Relaxed structures from a DFT study of a free-standing (101) film of 5 cation layers cut from polar orthorhombic (Pca21) Hf0.5Zr0.5O2; polar axis c, Hf and Zr in alternate planes, bare

They can include metastable forms, forms that only their symmetry keeps from distorting, and reference structures, such as a clean host or a free molecule. Many lattices were held, and may come from another functional. Learned potentials proposed many of the starting structures, and made any amorphous part.

A film (5 Hf, 20 O and 5 Zr atoms), relaxed in r2SCAN+rVV10:
30
Lattice="5.0387 0 0 0 7.3042 0 0 0 22.3" pbc="T T F"
O 4.509 2.93 7.007
O 2.309 5.772 7.147
O 2.032 2.028 7.228
Hf 1.276 0.171 7.546
Zr 0.965 4.069 7.51
O 4.917 5.924 7.568
Zr 3.555 2.201 8.698
O 0.121 0.969 8.998
O 2.384 3.991 8.993
Hf 3.563 5.666 9.044
O 2.547 0.163 9.076
O 4.92 3.898 9.376
O 2.502 2.114 10.581
O 4.76 6.306 10.609
Zr 1.161 0.445 10.941
O 2.33 5.601 10.91
Hf 1.357 3.734 10.95
O 0.138 2.136 11.531
O 2.547 0.317 12.532
Zr 3.744 5.734 12.452
O 0.391 4.578 12.647
O 2.763 3.672 12.697
O 0.014 0.076 13.052
Hf 3.804 1.946 13.129
O 2.861 5.76 14.253
Zr 1.35 4.025 14.397
Hf 1.524 7.258 14.388
O 5.004 2.61 14.524
O 2.438 1.727 14.709
O 0.642 5.633 15.293

A film (5 Hf, 20 O and 5 Zr atoms), relaxed in r2SCAN+rVV10:
30
Lattice="5.0387 0 0 0 7.3042 0 0 0 22.6" pbc="T T F"
O 1.768 5.905 6.975
O 4.372 2.955 7.311
Zr 0.824 4.217 7.743
O 1.802 2.023 7.766
Hf 0.99 0.14 7.936
O 4.597 5.872 7.995
Zr 3.415 2.373 8.985
O 2.263 4.311 9.242
O 4.628 0.732 9.421
O 2.083 7.188 9.573
O 4.793 3.895 9.699
Hf 3.646 5.866 9.741
O 2.285 2.25 10.816
Hf 1.167 3.891 11.186
O 0.05 6.055 11.164
Zr 1.103 0.598 11.445
O 2.661 5.308 11.561
O 0.02 2.22 11.917
O 2.568 0.473 12.959
O 0.574 4.467 13.145
Zr 3.914 5.645 13.109
O 0.096 0.063 13.4
O 3.096 3.647 13.657
Hf 4.012 1.872 13.789
O 2.841 5.856 14.768
Hf 1.566 0.144 14.876
O 0.631 2.234 14.928
Zr 1.485 4.167 14.889
O 3.066 1.305 15.443
O 0.565 5.748 15.625
